Relaxed surfaces of Hf12TiN7 (R-3)

Miller indices refer to the conventional cell with roughly a = 11.5 Å, c = 7.9 Å. A slab's termination, or an adsorbate's site, needn't be the most stable one. Unless it was free, the lattice is the bulk crystal's, which may come from another functional.

A (4-1-32) slab (48 Hf, 28 N and 4 Ti atoms), relaxed in RPBE:
80
Lattice="7.1834 0 0 1.3618 18.7328 0 0 0 21.9578" pbc="T T F"
N 1.475 4.33 7.445
N 7.207 7.144 7.442
N 2.873 8.57 7.434
N 2.854 15.794 7.402
N 8.544 18.723 7.38
N 4.294 5.717 7.483
Hf 3.533 3.717 7.621
Hf 6.574 5.109 7.607
Hf 4.947 7.788 7.633
Hf 0.777 9.142 7.603
N 4.281 12.967 7.551
Hf 7.953 16.599 7.596
Hf 5.104 0.638 7.719
Hf 0.692 2.139 7.678
Hf 3.568 10.724 7.712
Hf 6.366 12.163 7.696
Hf 2.207 13.686 7.675
Hf 4.928 15.108 7.695
Hf 3.435 17.985 7.658
Ti 2.147 6.448 7.763
N 3.612 3.587 9.824
Hf 1.44 4.298 9.812
Hf 4.282 5.755 9.836
N 2.158 6.418 9.836
Hf 2.835 8.596 9.832
Hf 5.731 10.091 9.841
Hf 1.407 11.503 9.79
N 2.178 13.63 9.832
Hf 7.17 14.368 9.785
N 4.957 15.032 9.846
Hf 2.8 15.832 9.809
N 5.029 0.687 9.904
Hf 2.909 1.446 9.866
Hf 5.731 2.843 9.874
Hf 7.202 7.144 9.856
N 3.589 10.821 9.859
N 6.368 12.256 9.855
Ti 4.27 12.965 9.949
Hf 5.696 17.216 9.871
Hf 1.367 18.688 9.857
Ti 5.05 0.652 12.009
N 2.952 1.362 12.103
N 5.731 2.797 12.099
Hf 3.589 3.527 12.117
Hf 6.485 5.022 12.126
Hf 2.117 6.474 12.102
N 7.162 7.2 12.122
Hf 5.038 7.863 12.122
Hf 0.696 9.32 12.146
N 5.708 10.031 12.133
Hf 3.588 10.774 12.084
Hf 6.411 12.172 12.092
N 4.291 12.931 12.054
Hf 2.131 13.663 12.101
Hf 4.985 15.134 12.086
Hf 7.881 16.518 12.149
N 5.724 17.318 12.112
N 8.504 18.721 12.125
Hf 0.73 2.115 12.168
Hf 3.511 17.982 12.173
Hf 5.751 2.893 14.246
Ti 7.172 7.17 14.194
Hf 4.216 12.98 14.239
Hf 2.953 1.455 14.261
Hf 4.373 5.83 14.324
Hf 5.786 9.901 14.337
Hf 1.444 11.478 14.28
Hf 7.246 14.366 14.3
Hf 5.753 17.242 14.263
Hf 8.474 18.665 14.283
N 5.039 0.651 14.407
Hf 1.359 4.476 14.355
Hf 2.745 8.509 14.35
Hf 2.729 15.751 14.361
N 6.446 5.047 14.523
N 2.113 6.474 14.515
N 5.026 7.901 14.475
N 7.845 9.288 14.513
N 2.138 13.627 14.578
N 7.828 16.557 14.556

A (4-1-32) slab with H added as an adsorbate (1 H, 48 Hf, 28 N and 4 Ti atoms), relaxed in RPBE with the first 40 atoms held:
81
Lattice="7.1834 0 0 1.3618 18.7328 0 0 0 21.9578" pbc="T T F"
N 8.544 18.723 6.13
N 1.475 4.33 6.195
N 4.294 5.717 6.233
N 7.207 7.144 6.192
N 2.873 8.57 6.184
N 2.854 15.794 6.152
N 4.281 12.967 6.301
Hf 7.953 16.599 6.346
Hf 0.692 2.139 6.428
Hf 3.533 3.717 6.371
Hf 6.574 5.109 6.357
Hf 4.947 7.788 6.383
Hf 0.777 9.142 6.353
Hf 6.366 12.163 6.446
Hf 2.207 13.686 6.425
Hf 4.928 15.108 6.445
Hf 3.435 17.985 6.408
Hf 5.104 0.638 6.469
Ti 2.147 6.448 6.513
Hf 3.568 10.724 6.462
Hf 1.407 11.503 8.54
Hf 7.17 14.368 8.535
Hf 2.909 1.446 8.616
Hf 5.731 2.843 8.624
N 3.612 3.587 8.574
Hf 1.44 4.298 8.562
Hf 4.282 5.755 8.586
N 2.158 6.418 8.586
Hf 7.202 7.144 8.606
Hf 2.835 8.596 8.582
Hf 5.731 10.091 8.591
N 3.589 10.821 8.609
N 6.368 12.256 8.605
N 2.178 13.63 8.582
N 4.957 15.032 8.596
Hf 2.8 15.832 8.559
Hf 5.696 17.216 8.621
Hf 1.367 18.688 8.607
N 5.029 0.687 8.654
Ti 4.27 12.965 8.699
Ti 5.029 0.659 10.762
Hf 2.135 6.47 10.842
Hf 3.594 10.768 10.837
Hf 6.413 12.167 10.844
N 4.293 12.93 10.803
Hf 2.131 13.661 10.849
Hf 4.981 15.138 10.835
N 2.948 1.374 10.876
Hf 0.732 2.112 10.912
N 5.725 2.792 10.852
Hf 3.586 3.524 10.853
Hf 6.478 5.017 10.866
N 7.18 7.182 10.88
Hf 5.052 7.857 10.87
Hf 0.701 9.311 10.896
N 5.714 10.025 10.885
Hf 7.879 16.521 10.897
N 5.716 17.323 10.87
Hf 3.513 17.998 10.922
N 8.502 18.727 10.873
Ti 7.193 7.149 12.947
Hf 5.761 2.873 12.974
Hf 1.449 11.47 13.03
Hf 4.213 12.978 12.986
Hf 5.743 17.259 13.02
Hf 8.461 18.655 13.017
Hf 2.899 1.534 13.081
Hf 4.405 5.818 13.062
Hf 2.762 8.488 13.098
Hf 5.797 9.891 13.088
Hf 7.243 14.364 13.05
Hf 2.722 15.753 13.106
N 5.022 0.662 13.167
Hf 1.411 4.414 13.177
N 5.046 7.886 13.229
N 6.48 5.011 13.27
N 2.14 6.444 13.255
N 0.676 9.273 13.262
N 2.132 13.624 13.326
N 7.807 16.548 13.306
H 2.085 2.914 14.389

A (4-1-32) slab with H added as an adsorbate (1 H, 48 Hf, 28 N and 4 Ti atoms), relaxed in RPBE with the first 40 atoms held:
81
Lattice="7.1834 0 0 1.3618 18.7328 0 0 0 21.9578" pbc="T T F"
N 8.544 18.723 6.13
N 1.475 4.33 6.195
N 4.294 5.717 6.233
N 7.207 7.144 6.192
N 2.873 8.57 6.184
N 2.854 15.794 6.152
N 4.281 12.967 6.301
Hf 7.953 16.599 6.346
Hf 0.692 2.139 6.428
Hf 3.533 3.717 6.371
Hf 6.574 5.109 6.357
Hf 4.947 7.788 6.383
Hf 0.777 9.142 6.353
Hf 6.366 12.163 6.446
Hf 2.207 13.686 6.425
Hf 4.928 15.108 6.445
Hf 3.435 17.985 6.408
Hf 5.104 0.638 6.469
Ti 2.147 6.448 6.513
Hf 3.568 10.724 6.462
Hf 1.407 11.503 8.54
Hf 7.17 14.368 8.535
Hf 2.909 1.446 8.616
Hf 5.731 2.843 8.624
N 3.612 3.587 8.574
Hf 1.44 4.298 8.562
Hf 4.282 5.755 8.586
N 2.158 6.418 8.586
Hf 7.202 7.144 8.606
Hf 2.835 8.596 8.582
Hf 5.731 10.091 8.591
N 3.589 10.821 8.609
N 6.368 12.256 8.605
N 2.178 13.63 8.582
N 4.957 15.032 8.596
Hf 2.8 15.832 8.559
Hf 5.696 17.216 8.621
Hf 1.367 18.688 8.607
N 5.029 0.687 8.654
Ti 4.27 12.965 8.699
Ti 5.051 0.651 10.758
N 5.731 2.797 10.848
Hf 3.587 10.776 10.831
Hf 6.415 12.182 10.839
N 4.292 12.928 10.802
Hf 2.138 13.66 10.847
Hf 4.991 15.128 10.835
N 2.952 1.359 10.853
Hf 0.73 2.114 10.918
Hf 3.588 3.526 10.868
Hf 6.483 5.023 10.876
Hf 2.115 6.475 10.851
N 7.161 7.204 10.873
Hf 5.036 7.863 10.867
Hf 0.693 9.324 10.895
N 5.706 10.031 10.884
Hf 7.879 16.514 10.897
N 5.725 17.317 10.861
Hf 3.514 17.977 10.925
N 8.504 18.718 10.875
Ti 7.171 7.177 12.944
Hf 2.955 1.453 13.01
Hf 5.752 2.893 12.994
Hf 1.459 11.469 13.026
H 6.392 12.165 13.037
Hf 4.214 12.976 12.999
Hf 5.752 17.238 13.012
Hf 8.474 18.66 13.031
Hf 1.357 4.479 13.102
Hf 4.374 5.835 13.072
Hf 2.738 8.511 13.104
Hf 5.766 9.897 13.086
Hf 7.24 14.376 13.054
Hf 2.727 15.745 13.108
N 5.04 0.647 13.156
N 5.022 7.904 13.228
N 6.445 5.049 13.272
N 2.111 6.477 13.264
N 7.838 9.292 13.268
N 2.137 13.626 13.331
N 7.829 16.553 13.303

A (4-1-32) slab with OH added as an adsorbate (1 H, 48 Hf, 28 N, 1 O and 4 Ti atoms), relaxed in RPBE with the first 40 atoms held:
82
Lattice="7.1834 0 0 1.3618 18.7328 0 0 0 21.9578" pbc="T T F"
N 8.544 18.723 6.13
N 1.475 4.33 6.195
N 4.294 5.717 6.233
N 7.207 7.144 6.192
N 2.873 8.57 6.184
N 2.854 15.794 6.152
N 4.281 12.967 6.301
Hf 7.953 16.599 6.346
Hf 0.692 2.139 6.428
Hf 3.533 3.717 6.371
Hf 6.574 5.109 6.357
Hf 4.947 7.788 6.383
Hf 0.777 9.142 6.353
Hf 6.366 12.163 6.446
Hf 2.207 13.686 6.425
Hf 4.928 15.108 6.445
Hf 3.435 17.985 6.408
Hf 5.104 0.638 6.469
Ti 2.147 6.448 6.513
Hf 3.568 10.724 6.462
Hf 1.407 11.503 8.54
Hf 7.17 14.368 8.535
Hf 2.909 1.446 8.616
Hf 5.731 2.843 8.624
N 3.612 3.587 8.574
Hf 1.44 4.298 8.562
Hf 4.282 5.755 8.586
N 2.158 6.418 8.586
Hf 7.202 7.144 8.606
Hf 2.835 8.596 8.582
Hf 5.731 10.091 8.591
N 3.589 10.821 8.609
N 6.368 12.256 8.605
N 2.178 13.63 8.582
N 4.957 15.032 8.596
Hf 2.8 15.832 8.559
Hf 5.696 17.216 8.621
Hf 1.367 18.688 8.607
N 5.029 0.687 8.654
Ti 4.27 12.965 8.699
Ti 5.02 0.657 10.761
N 5.721 2.792 10.849
Hf 2.134 6.47 10.842
Hf 3.596 10.77 10.836
Hf 6.413 12.169 10.843
N 4.292 12.93 10.802
Hf 2.13 13.662 10.85
Hf 4.978 15.136 10.834
N 2.944 1.368 10.874
Hf 0.736 2.108 10.928
Hf 3.574 3.518 10.871
Hf 6.483 5.019 10.865
N 7.183 7.186 10.877
Hf 5.054 7.856 10.864
Hf 0.706 9.312 10.895
N 5.717 10.027 10.882
Hf 7.878 16.524 10.901
N 5.713 17.32 10.868
Hf 3.511 17.993 10.917
N 8.502 18.728 10.87
Ti 7.195 7.157 12.944
Hf 5.752 2.877 12.961
Hf 4.414 5.837 13.04
Hf 1.45 11.471 13.03
Hf 4.213 12.978 12.986
Hf 5.736 17.246 13.017
Hf 8.443 18.653 13.02
Hf 2.901 1.52 13.107
Hf 2.762 8.493 13.094
Hf 5.799 9.897 13.085
Hf 7.241 14.36 13.051
Hf 2.718 15.753 13.11
N 5.009 0.649 13.158
Hf 1.404 4.423 13.216
N 5.053 7.893 13.226
N 6.488 5.018 13.268
N 2.141 6.445 13.257
N 0.677 9.277 13.26
N 2.132 13.623 13.327
N 7.801 16.542 13.308
O 2.191 2.917 14.658
H 1.508 2.482 15.201

A (4-1-32) slab (60 Hf, 35 N and 5 Ti atoms), relaxed in r2SCAN:
100
Lattice="7.105 0 0 1.3486 18.527 0 0 0 24.1302" pbc="T T F"
N 1.462 4.283 7.439
N 2.829 15.616 7.393
N 1.353 18.525 7.352
N 4.244 5.652 7.501
N 7.123 7.054 7.459
N 2.826 8.467 7.464
Hf 0.692 2.127 7.637
Hf 3.501 3.672 7.623
Hf 6.494 5.05 7.588
Hf 4.886 7.697 7.645
Hf 0.748 9.034 7.617
N 4.235 12.823 7.569
Hf 7.879 16.43 7.565
Hf 3.417 17.793 7.628
Hf 5.048 0.648 7.691
Hf 3.516 10.601 7.717
Hf 6.31 12.027 7.693
Hf 2.178 13.536 7.675
Hf 4.884 14.946 7.676
Ti 2.113 6.377 7.779
Hf 2.896 1.404 9.774
Hf 5.688 2.801 9.827
N 3.573 3.551 9.797
Hf 1.41 4.231 9.779
Hf 4.225 5.698 9.837
N 2.117 6.345 9.846
Hf 7.098 7.026 9.847
Hf 2.789 8.506 9.839
Hf 5.685 9.962 9.787
N 3.552 10.696 9.83
Hf 1.388 11.387 9.772
N 6.3 12.128 9.83
N 2.157 13.507 9.821
Hf 7.103 14.226 9.76
N 4.916 14.879 9.8
Hf 2.781 15.678 9.779
Hf 5.65 17.062 9.795
Hf 1.366 18.489 9.792
N 5.004 0.683 9.903
Ti 4.227 12.815 9.874
N 2.915 1.351 12.043
Hf 3.565 3.431 12.002
Hf 3.566 10.66 11.993
Hf 6.316 12.057 12
N 4.251 12.786 12.002
Hf 2.155 13.511 12.05
Hf 4.943 14.965 11.98
Ti 4.992 0.671 12.065
Hf 0.72 2.051 12.066
N 5.661 2.746 12.07
Hf 2.072 6.358 12.081
N 7.08 7.083 12.128
Hf 5.016 7.812 12.13
Hf 7.766 9.209 12.137
N 5.666 9.935 12.065
Hf 7.767 16.438 12.129
N 5.671 17.123 12.06
Hf 3.507 17.818 12.064
N 8.417 18.518 12.087
Hf 6.389 4.904 12.15
N 4.979 0.659 14.228
Hf 2.861 1.38 14.338
Hf 5.682 2.807 14.335
N 6.416 4.99 14.33
N 2.07 6.362 14.31
Ti 7.105 7.054 14.256
N 5.032 7.741 14.301
N 0.675 9.173 14.301
Hf 5.646 9.907 14.343
Hf 1.438 11.363 14.291
Hf 4.234 12.843 14.283
N 2.109 13.524 14.285
Hf 7.107 14.171 14.293
N 7.758 16.318 14.333
Hf 5.644 17.068 14.304
Hf 1.446 4.191 14.351
Hf 4.229 5.643 14.37
Hf 2.839 8.482 14.358
Hf 2.817 15.638 14.351
Hf 8.436 18.465 14.356
Hf 4.936 0.694 16.44
Hf 5.022 7.842 16.438
Hf 0.711 9.268 16.414
Ti 2.114 13.492 16.351
Hf 0.81 2.076 16.502
Hf 6.448 4.923 16.454
Hf 2.048 6.333 16.455
Hf 3.478 10.835 16.513
Hf 6.446 12.172 16.485
Hf 4.838 14.819 16.542
Hf 7.831 16.197 16.507
Hf 3.535 17.742 16.493
Hf 3.453 3.439 16.565
N 7.097 7.046 16.561
N 7.088 14.217 16.629
N 1.398 4.253 16.737
N 1.401 11.402 16.666
N 4.209 12.815 16.671
N 2.765 15.586 16.691
N 2.874 1.344 16.778

A (3-1-21) slab (48 Hf, 28 N and 4 Ti atoms), relaxed in r2SCAN with the first 29 atoms held:
80
Lattice="7.105 0 0 -0.7648 12.3346 0 0 0 28.2994" pbc="T T F"
Hf 4.185 4.757 11.913
N 2.112 5.46 12.005
Hf 0.016 6.134 12.198
Hf 2.816 7.582 12.417
Hf 5.665 9.021 12.745
N 3.55 9.709 12.841
Hf 1.389 10.401 12.964
N 6.313 11.083 13.112
Ti 4.227 11.763 13.228
N 2.906 0.109 13.345
Hf 0.725 0.79 13.492
N 5.668 1.483 13.616
Hf 3.554 2.17 13.712
Hf 6.402 3.61 14.04
Hf 2.097 5.057 14.259
N 0.002 5.731 14.452
Hf 5.033 6.435 14.544
Hf 0.667 7.817 14.851
N 5.666 8.536 14.918
Hf 3.56 9.256 14.986
Hf 6.298 10.638 15.292
N 4.225 11.342 15.385
Hf 2.13 12.016 15.577
Hf 5.694 1.129 15.796
Hf 1.438 2.568 16.125
N 6.428 3.256 16.221
Hf 4.267 3.948 16.344
N 2.086 4.63 16.491
Ti 0 5.31 16.608
Hf 4.092 5.697 7.692
N 2.172 6.493 7.74
Hf 0.151 7.043 7.882
N 0.722 9.116 8.042
Hf 2.83 8.49 8.202
Hf 5.771 9.862 8.35
N 6.341 11.953 8.503
Hf 1.3 11.204 8.657
Hf 5.029 0.183 8.934
Hf 0.674 1.629 9.164
Hf 3.468 3.078 9.401
N 1.414 3.764 9.391
Hf 6.446 4.501 9.531
N 4.17 5.167 9.695
Ti 2.087 5.844 9.92
N 0.056 6.547 9.952
Hf 4.979 7.282 10.098
N 2.799 7.944 10.261
Hf 0.68 8.685 10.372
Hf 3.54 10.079 10.653
Hf 6.34 11.485 10.887
Hf 2.899 0.554 11.145
N 4.234 12.179 11.124
Hf 5.649 1.936 11.436
N 3.546 2.668 11.554
Hf 1.417 3.359 11.652
N 5.031 5.998 16.725
Hf 2.845 6.674 16.881
N 0.683 7.365 16.98
Hf 5.658 8.072 17.12
Hf 1.428 9.507 17.359
Hf 4.21 10.949 17.615
N 2.098 11.618 17.749
Hf -0.008 12.303 17.835
Hf 3.54 1.375 18.146
N 1.372 2.125 18.304
Hf 6.394 2.913 18.444
Hf 2.098 4.216 18.703
N 0.02 4.968 18.795
Hf 5.036 5.699 18.913
Hf 0.726 7.09 19.078
Hf 3.485 8.589 19.483
Hf 6.453 9.889 19.629
N 1.419 9.125 19.705
Ti 2.115 11.225 19.751
N 4.223 10.494 19.936
Hf 5.657 0.164 20.085
N 0.008 11.864 20.145
N 3.542 0.852 20.44
Hf 1.466 1.491 20.356
Hf 4.233 2.82 20.621

A (3-2-12) slab (48 Hf, 28 N and 4 Ti atoms), relaxed in r2SCAN with the first 32 atoms held:
80
Lattice="8.422 0 0 3.5658 12.9907 0 0 0 25.6079" pbc="T T F"
N 3.098 6.147 10.818
Hf 4.861 12.663 10.758
N 8.495 1.52 10.964
Hf 10.317 7.971 10.992
Hf 7.266 3.419 11.188
N 6.045 5.34 11.435
Hf 7.882 11.832 11.473
N 3.073 0.681 11.64
Ti 4.856 7.176 11.64
Hf 1.83 2.521 11.808
N 3.667 9.013 11.846
Hf 10.869 10.934 12.092
Hf 7.817 6.382 12.289
N 9.64 12.833 12.317
Hf 4.851 1.69 12.523
N 6.615 8.206 12.463
Hf 5.481 10.088 12.694
Hf 2.494 5.51 12.914
Hf 7.863 0.894 13.074
Hf 8.442 9.306 13.294
Hf 5.507 4.714 13.465
N 7.309 11.189 13.525
Hf 2.541 0.022 13.699
N 4.284 6.562 13.671
Hf 3.055 8.46 13.896
N 10.256 10.382 14.142
Hf 8.527 3.883 14.18
N 7.284 5.723 14.348
Ti 9.067 12.218 14.348
Hf 6.041 7.562 14.515
N 4.313 1.064 14.553
Hf 3.092 2.985 14.8
Hf 6.127 8.469 7.683
Hf 3.755 4.117 7.884
Hf 3.828 12.427 7.923
N 7.624 1.154 8.091
Hf 9.056 7.679 8.174
N 7.866 9.49 8.189
Hf 6.314 2.731 8.331
N 1.958 0.349 8.657
Hf 6.626 11.314 8.678
N 2.415 8.656 8.817
Hf 3.586 6.819 8.86
Ti 0.681 2.117 9.127
N 7.886 3.955 9.074
Hf 9.568 10.408 9.181
Hf 6.572 5.754 9.263
Hf 3.621 1.375 9.544
N 2.481 3.189 9.6
N 5.388 7.772 9.559
Hf 4.139 9.718 9.746
Hf 9.689 4.987 9.861
Hf 6.777 0.375 10.14
Hf 7.229 8.789 10.39
Hf 4.223 4.284 10.68
N 1.87 4.887 14.963
Hf 3.647 11.425 14.97
N 7.274 0.276 15.193
Hf 9.078 6.766 15.171
Hf 6.107 2.181 15.52
Hf 6.738 10.616 15.716
Hf 3.664 5.911 15.837
Hf 0.659 1.434 16.15
Hf 9.749 9.78 16.206
N 7.915 3.257 16.263
Hf 6.804 5.088 16.426
N 8.568 11.655 16.398
Hf 3.697 0.541 16.568
Hf 4.261 8.906 16.732
Ti 1.27 4.281 16.809
N 2.405 2.414 16.926
N 3.031 10.783 17.13
Hf 10.293 12.612 17.132
N 8.468 6.085 17.281
Hf 7.245 8.134 17.364
Hf 3.975 3.516 17.691
N 5.933 9.772 17.729
Hf 4.86 11.553 17.825
N 2.807 5.17 17.886
Hf 10.2 6.929 17.996

A (10-11) slab (24 Hf, 14 N and 2 Ti atoms), relaxed in r2SCAN with the first 16 atoms held:
40
Lattice="7.105 0 0 -2.1134 6.7834 0 0 0 26.8584" pbc="T T F"
Hf 4.316 3.661 11.22
N 4.317 5.867 11.52
Hf 6.432 1.29 11.82
Hf -0.682 5.861 12.242
N 1.442 1.252 12.513
Hf 1.467 3.455 12.682
Hf 3.603 1.188 13.213
Hf 3.685 5.671 13.645
N 5.784 1.098 13.905
Hf 5.773 3.359 14.143
N -1.347 5.638 14.355
Ti 0.765 1.039 14.592
N 0.763 3.224 14.83
Hf 0.749 5.503 15.042
N 2.851 0.98 15.28
Hf 2.837 3.191 15.539
Hf 1.054 2.02 7.524
N 1.093 4.066 7.69
Hf 0.955 6.152 7.994
N 2.985 1.754 8.137
Ti 2.928 3.941 8.681
N 2.923 6.167 8.679
Hf 4.97 1.687 8.847
N 4.984 3.895 9.076
Hf 4.948 6.048 9.34
Hf 0.029 3.745 9.697
Hf 2.177 1.515 10.36
N 2.194 3.729 10.573
Hf 2.176 5.909 10.834
Hf 5.017 0.866 15.962
Hf 5.027 5.399 16.466
N 0.107 0.86 16.657
Hf 0.141 3.051 17.016
Hf 2.199 0.764 17.404
N 2.206 2.929 17.723
Hf 2.26 5.138 17.879
Hf 4.327 2.982 18.22
Hf 6.397 0.53 18.643
N 4.254 5.111 18.732
Hf -0.818 5.085 19.182

A (3-1-21) slab (48 Hf, 28 N and 4 Ti atoms), relaxed in r2SCAN with the first 30 atoms held:
80
Lattice="7.105 0 0 -0.7648 12.3346 0 0 0 28.1901" pbc="T T F"
Hf 2.838 6.672 11.627
N 0.677 7.364 11.75
Hf 5.667 8.052 11.846
Hf 1.411 9.491 12.174
Hf 4.211 10.939 12.394
N 2.115 11.612 12.586
Hf 0.042 12.316 12.678
Hf 3.545 1.364 12.985
N 1.439 2.083 13.053
Hf 6.438 2.803 13.12
Hf 2.072 4.185 13.427
N -0.002 4.889 13.519
Hf 5.008 5.563 13.712
Hf 0.703 7.01 13.931
Hf 3.551 8.45 14.259
N 1.437 9.137 14.355
Hf 6.38 9.829 14.478
N 4.199 10.511 14.626
Ti 2.113 11.191 14.742
N 0.027 11.872 14.859
Hf 5.716 0.219 15.006
N 3.555 0.911 15.13
Hf 1.44 1.598 15.226
Hf 4.289 3.038 15.554
Hf -0.016 4.486 15.773
N 4.993 5.159 15.966
Hf 2.92 5.863 16.058
Hf 5.658 7.245 16.365
N 3.552 7.965 16.432
Hf 1.447 8.684 16.5
Hf 5.578 9.289 7.518
N 3.625 9.936 7.604
Hf 1.593 10.494 7.741
N 6.356 11.124 7.843
N 2.907 0.149 8.029
N 5.725 1.533 8.268
Ti 4.252 11.85 8.251
Hf 0.706 0.754 8.354
Hf 3.623 2.096 8.544
Hf 6.411 3.532 8.909
Hf 2.098 4.921 9.142
N -0.003 5.678 9.193
Hf 5.037 6.332 9.382
N 5.66 8.449 9.5
Hf 0.648 7.742 9.605
Hf 3.553 9.251 9.746
Hf 6.351 10.616 10.103
N 4.248 11.335 10.207
Hf 2.135 12.023 10.359
Hf 5.69 1.112 10.625
Hf 1.453 2.537 10.856
N 6.429 3.256 11.009
Hf 4.25 3.913 11.105
N 2.059 4.629 11.281
Ti -0.009 5.308 11.445
N 5.022 5.975 11.497
Hf 4.207 10.064 16.833
N 2.111 10.776 16.851
Hf 0.008 11.48 17.089
Hf 3.584 0.552 17.329
Hf 6.44 1.931 17.604
N 4.321 2.688 17.719
Hf 2.143 3.329 17.855
N -0.02 4.057 17.95
Ti 4.987 4.736 18.019
N 2.91 5.449 18.241
Hf 0.722 6.108 18.401
N 5.679 6.797 18.534
Hf 3.593 7.575 18.637
Hf 6.456 9.015 18.84
Hf 2.093 10.471 19.043
Hf 5.052 11.773 19.342
N 0.005 11.018 19.472
Hf 1.367 0.773 19.62
Hf 4.339 2.198 19.799
N 6.391 1.49 19.953
Hf -0.037 3.568 20.032
N 4.987 4.245 20.285
Hf 2.931 5.031 20.299
Hf 5.67 6.337 20.518

A (11-20) slab (24 Hf, 14 N and 2 Ti atoms), relaxed in r2SCAN:
40
Lattice="7.105 0 0 2.8782 7.2845 0 0 0 26.8501" pbc="T T F"
Hf 5.676 3.402 7.734
Hf 2.846 4.325 8.415
Hf 3.587 1.494 8.842
N 4.995 4.992 8.848
N 5.652 2.051 9.278
Hf 7.112 5.502 9.332
Hf 7.819 2.575 9.711
N 2.943 3.06 10.146
Hf 4.356 6.609 10.129
N 6.445 7.27 10.468
Ti 4.978 3.649 10.704
Hf 5.666 0.615 10.903
N 7.065 4.181 11.018
Hf 2.156 4.714 11.446
Hf 2.904 1.66 11.846
N 4.307 5.309 11.861
N 4.999 2.237 12.307
Hf 6.448 5.857 12.291
Hf 7.103 2.797 12.786
Hf 3.59 6.971 13.219
Hf 4.279 3.956 13.632
Hf 4.993 0.845 14.064
N 7.097 1.406 14.543
Hf 8.527 5.07 14.559
Hf 2.087 1.982 15.004
N 3.562 5.618 14.989
Hf 5.713 6.213 15.404
N 7.91 6.746 15.832
Hf 6.431 3.027 15.947
Ti 2.891 7.278 16.146
N 8.53 3.657 16.382
N 2.049 0.582 16.704
Hf 3.514 4.318 16.721
Hf 4.278 1.067 17.139
Hf 7.863 5.424 17.518
N 6.445 1.591 17.572
Hf 1.404 2.148 18.008
N 2.875 5.935 18.002
Hf 5.024 6.602 18.435
Hf 6.421 0.24 19.116

A (40-41) slab (60 Hf, 35 N and 5 Ti atoms), relaxed in r2SCAN with the first 37 atoms held:
100
Lattice="11.4452 0 0 5.7226 10.9535 0 0 0 26.7136" pbc="T T F"
Hf 14.97 9.74 11.254
N 11.026 0.197 11.364
Hf 1.307 1.598 11.476
Hf 4.857 4.369 11.588
Hf 8.381 7.237 11.767
N 10.149 8.561 11.833
Hf 11.839 9.954 11.921
Hf 9.745 1.803 12.126
N 11.445 3.238 12.225
Hf 13.145 4.672 12.324
Hf 5.329 7.475 12.529
N 7.019 8.868 12.617
Hf 8.786 10.192 12.683
Hf 6.588 2.106 12.862
Hf 10.139 4.878 12.974
N 11.864 6.279 13.086
Hf 13.643 7.689 13.196
N 15.453 9.087 13.309
Ti 5.723 10.457 13.406
N 1.715 0.874 13.504
Hf 3.525 2.272 13.616
N 5.304 3.683 13.726
Hf 7.029 5.084 13.839
Hf 10.579 7.855 13.951
Hf 14.104 10.723 14.129
N 10.149 1.093 14.196
Hf 11.839 2.486 14.284
Hf 4.023 5.289 14.489
N 5.723 6.724 14.588
Hf 7.423 8.158 14.687
Hf 5.329 0.008 14.892
N 7.019 1.401 14.979
Hf 8.786 2.725 15.046
Hf 12.311 5.592 15.225
Hf 4.416 8.363 15.337
N 6.142 9.765 15.449
Hf 2.198 0.221 15.559
N 5.898 7.639 7.566
Hf 7.445 8.913 7.576
Hf 5.273 0.727 7.889
N 6.857 2.039 7.923
Hf 8.522 3.238 7.965
Hf 15.963 8.943 8.292
N 6.142 10.388 8.269
Hf 12.245 6.035 8.36
N 3.989 2.189 8.535
Hf 2.206 0.792 8.65
N 7.441 4.832 8.695
Ti 5.716 3.475 8.941
Hf 9.256 6.227 8.987
N 11.075 7.625 9.03
Hf 6.147 6.417 9.246
Hf 12.786 8.973 9.164
Hf 10.602 0.874 9.302
Hf 2.805 3.761 9.434
N 4.455 5.111 9.431
Hf 9.736 9.239 9.696
N 11.508 10.672 9.714
Hf 7.523 1.193 9.925
Hf 11.008 3.886 10.096
Hf 14.582 6.714 10.229
N 12.721 5.356 10.258
Hf 6.602 9.615 10.516
Hf 4.425 1.356 10.695
N 6.169 2.775 10.777
Hf 7.933 4.169 10.874
N 9.722 5.573 10.947
Ti 11.453 6.965 11.134
N 13.17 8.329 11.133
N 3.999 1.63 15.684
Ti 5.723 2.997 15.684
N 7.448 4.382 15.868
Hf 9.247 5.772 15.935
N 10.999 7.182 16.033
Hf 12.738 8.605 16.114
Hf 10.606 0.406 16.309
Hf 2.554 3.252 16.61
N 4.447 4.601 16.569
Hf 6.18 6.076 16.713
Hf 9.647 8.747 16.89
Hf 7.417 0.698 17.102
N 11.365 10.233 17.086
Hf 11.037 3.534 17.431
N 12.72 4.884 17.39
Hf 14.373 6.215 17.38
Hf 6.557 9.13 17.528
Hf 4.384 0.979 17.652
N 6.103 2.329 17.789
Hf 7.949 3.739 17.844
Ti 11.453 6.474 17.869
N 9.755 5.116 18.107
Hf 14.937 9.208 18.145
N 13.177 7.784 18.273
Hf 1.212 1.063 18.427
Hf 4.955 3.929 18.458
N 16.71 10.525 18.522
Hf 8.654 6.698 18.849
N 10.308 7.905 18.899
Hf 11.872 9.237 18.918
Hf 9.735 1.09 19.093
